Relaxed structures: RaPdO2

The amount of Sr in RaPdO2 was varied, by putting it in place of one Ra atom in cells of 32 and 16 atoms. In each cell the atoms and the lattice relaxed.

RaPdO2 (Cmcm), relaxed in PBEsol:
{"group": "Cmcm", "cell": {"a": 5.861, "b": 9.377, "c": 5.277}, "sites": [["O", "8g", 0.2277, 0.0841, 0.75], ["Pd", "4a", 0, 0, 0], ["Ra", "4c", 0, 0.3459, 0.75]]}

RaPdO2 (Cmcm), relaxed in r2SCAN+rVV10:
{"group": "Cmcm", "cell": {"a": 5.896, "b": 9.432, "c": 5.259}, "sites": [["O", "8g", 0.2288, 0.0847, 0.75], ["Pd", "4a", 0, 0, 0], ["Ra", "4c", 0, 0.3459, 0.75]]}

RaPdO2 (Cmcm), relaxed in CAM-B3LYP+SOC:
{"group": "Cmcm", "cell": {"a": 6.063, "b": 9.342, "c": 5.394}, "sites": [["O", "8g", 0.2212, 0.0787, 0.75], ["Pd", "4a", 0, 0, 0], ["Ra", "4c", 0, 0.3463, 0.75]]}

Sr substituting for Ra in RaPdO2 (Cmcm), 12.5% Sr, relaxed in HSE06:
{"group": "Fmm2", "cell": {"a": 10.71, "b": 11.933, "c": 18.433}, "sites": [["O", "8c", 0, 0.1103, 0.4262], ["O", "8c", 0, 0.1113, 0.9111], ["O", "8c", 0, 0.1315, 0.6594], ["O", "8c", 0, 0.1419, 0.1638], ["O", "16e", 0.2434, 0.1111, 0.3355], ["O", "16e", 0.2473, 0.1373, 0.0841], ["Pd", "8d", 0.1237, 0, 0.3815], ["Pd", "8d", 0.1265, 0, 0.8725], ["Pd", "16e", 0.125, 0.2475, 0.6231], ["Ra", "4a", 0, 0, 0.0482], ["Ra", "8b", 0.25, 0.25, 0.4528], ["Ra", "8c", 0, 0.2409, 0.2986], ["Ra", "8d", 0.2372, 0, 0.7009], ["Sr", "4a", 0, 0, 0.5474]]}

Sr substituting for Ra in RaPdO2 (Cmcm), 12.5% Sr, relaxed in PBEsol:
{"group": "Fmm2", "cell": {"a": 10.569, "b": 11.681, "c": 18.517}, "sites": [["O", "8c", 0, 0.1124, 0.4281], ["O", "8c", 0, 0.1135, 0.9131], ["O", "8c", 0, 0.1298, 0.6617], ["O", "8c", 0, 0.1391, 0.1655], ["O", "16e", 0.2432, 0.1133, 0.3335], ["O", "16e", 0.2477, 0.1347, 0.0821], ["Pd", "8d", 0.1238, 0, 0.3818], ["Pd", "8d", 0.1265, 0, 0.8721], ["Pd", "16e", 0.125, 0.2478, 0.6231], ["Ra", "4a", 0, 0, 0.0475], ["Ra", "8b", 0.25, 0.25, 0.4528], ["Ra", "8c", 0, 0.2415, 0.2984], ["Ra", "8d", 0.2389, 0, 0.7012], ["Sr", "4a", 0, 0, 0.5481]]}

Sr substituting for Ra in RaPdO2 (Cmcm), 12.5% Sr, relaxed in r2SCAN:
{"group": "Fmm2", "cell": {"a": 10.614, "b": 11.849, "c": 18.664}, "sites": [["O", "8c", 0, 0.112, 0.428], ["O", "8c", 0, 0.1132, 0.9127], ["O", "8c", 0, 0.1307, 0.661], ["O", "8c", 0, 0.139, 0.1653], ["O", "16e", 0.2433, 0.113, 0.334], ["O", "16e", 0.2484, 0.1351, 0.0824], ["Pd", "8d", 0.1238, 0, 0.3819], ["Pd", "8d", 0.1265, 0, 0.8721], ["Pd", "16e", 0.125, 0.248, 0.623], ["Ra", "4a", 0, 0, 0.0471], ["Ra", "8b", 0.25, 0.25, 0.4529], ["Ra", "8c", 0, 0.2427, 0.2983], ["Ra", "8d", 0.2428, 0, 0.7011], ["Sr", "4a", 0, 0, 0.5487]]}

Sr substituting for Ra in RaPdO2 (Cmcm), 12.5% Sr, relaxed in r2SCAN+rVV10:
{"group": "Fmm2", "cell": {"a": 10.519, "b": 11.743, "c": 18.622}, "sites": [["O", "8c", 0, 0.1129, 0.4286], ["O", "8c", 0, 0.1141, 0.9136], ["O", "8c", 0, 0.1303, 0.6619], ["O", "8c", 0, 0.1372, 0.1661], ["O", "16e", 0.2434, 0.114, 0.3332], ["O", "16e", 0.2491, 0.1341, 0.0816], ["Pd", "8d", 0.1238, 0, 0.382], ["Pd", "8d", 0.1264, 0, 0.872], ["Pd", "16e", 0.125, 0.2484, 0.623], ["Ra", "4a", 0, 0, 0.0466], ["Ra", "8b", 0.25, 0.25, 0.4528], ["Ra", "8c", 0, 0.2436, 0.2982], ["Ra", "8d", 0.2459, 0, 0.7011], ["Sr", "4a", 0, 0, 0.5494]]}

Sr substituting for Ra in RaPdO2 (Cmcm), 12.5% Sr, relaxed in CAM-B3LYP+SOC:
{"group": "Fmm2", "cell": {"a": 10.821, "b": 12.082, "c": 18.425}, "sites": [["O", "8c", 0, 0.1094, 0.4256], ["O", "8c", 0, 0.1103, 0.91], ["O", "8c", 0, 0.1316, 0.6581], ["O", "8c", 0, 0.1438, 0.1629], ["O", "16e", 0.2435, 0.1101, 0.3364], ["O", "16e", 0.2467, 0.1384, 0.085], ["Pd", "8d", 0.1237, 0, 0.3816], ["Pd", "8d", 0.1266, 0, 0.8726], ["Pd", "16e", 0.125, 0.2469, 0.6231], ["Ra", "4a", 0, 0, 0.0488], ["Ra", "8b", 0.25, 0.25, 0.4527], ["Ra", "8c", 0, 0.2403, 0.2988], ["Ra", "8d", 0.2353, 0, 0.7007], ["Sr", "4a", 0, 0, 0.5472]]}

Sr substituting for Ra in RaPdO2 (Cmcm), 25% Sr, relaxed in HSE06:
{"group": "Imm2", "cell": {"a": 5.935, "b": 10.717, "c": 9.094}, "sites": [["O", "4c", 0.2222, 0.5, 0.0993], ["O", "4c", 0.2292, 0, 0.0619], ["O", "8e", 0.2246, 0.2568, 0.919], ["Pd", "4d", 0, 0.1267, 0.9894], ["Pd", "4d", 0, 0.3765, 0.0112], ["Ra", "2a", 0, 0, 0.349], ["Ra", "4d", 0, 0.2559, 0.6536], ["Sr", "2b", 0, 0.5, 0.3442]]}

Sr substituting for Ra in RaPdO2 (Cmcm), 25% Sr, relaxed in PBEsol:
{"group": "Imm2", "cell": {"a": 5.811, "b": 10.567, "c": 9.14}, "sites": [["O", "4c", 0.2265, 0.5, 0.1029], ["O", "4c", 0.2336, 0, 0.0669], ["O", "8e", 0.2294, 0.2567, 0.915], ["Pd", "4d", 0, 0.1264, 0.9891], ["Pd", "4d", 0, 0.3763, 0.0113], ["Ra", "2a", 0, 0, 0.3468], ["Ra", "4d", 0, 0.2535, 0.6537], ["Sr", "2b", 0, 0.5, 0.3454]]}

Sr substituting for Ra in RaPdO2 (Cmcm), 25% Sr, relaxed in r2SCAN:
{"group": "Imm2", "cell": {"a": 5.895, "b": 10.613, "c": 9.207}, "sites": [["O", "4c", 0.2255, 0.5, 0.8973], ["O", "4c", 0.2329, 0, 0.9344], ["O", "8e", 0.2287, 0.2567, 0.0843], ["Pd", "4d", 0, 0.1264, 0.0111], ["Pd", "4d", 0, 0.3763, 0.9884], ["Ra", "2a", 0, 0, 0.6534], ["Ra", "4d", 0, 0.2536, 0.3464], ["Sr", "2b", 0, 0.5, 0.6543]]}

Sr substituting for Ra in RaPdO2 (Cmcm), 25% Sr, relaxed in r2SCAN+rVV10:
{"group": "Imm2", "cell": {"a": 5.847, "b": 10.528, "c": 9.182}, "sites": [["O", "4c", 0.2272, 0.5, 0.8962], ["O", "4c", 0.2348, 0, 0.9326], ["O", "8e", 0.2307, 0.2565, 0.0857], ["Pd", "4d", 0, 0.1263, 0.0112], ["Pd", "4d", 0, 0.3761, 0.9885], ["Ra", "2a", 0, 0, 0.6535], ["Ra", "4d", 0, 0.2535, 0.3465], ["Sr", "2b", 0, 0.5, 0.6537]]}

Sr substituting for Ra in RaPdO2 (Cmcm), 25% Sr, relaxed in CAM-B3LYP+SOC:
{"group": "Imm2", "cell": {"a": 6.006, "b": 10.828, "c": 9.086}, "sites": [["O", "4c", 0.2202, 0.5, 0.0981], ["O", "4c", 0.2274, 0, 0.059], ["O", "8e", 0.2226, 0.257, 0.921], ["Pd", "4d", 0, 0.1267, 0.9888], ["Pd", "4d", 0, 0.3766, 0.0117], ["Ra", "2a", 0, 0, 0.3511], ["Ra", "4d", 0, 0.2588, 0.6531], ["Sr", "2b", 0, 0.5, 0.3434]]}
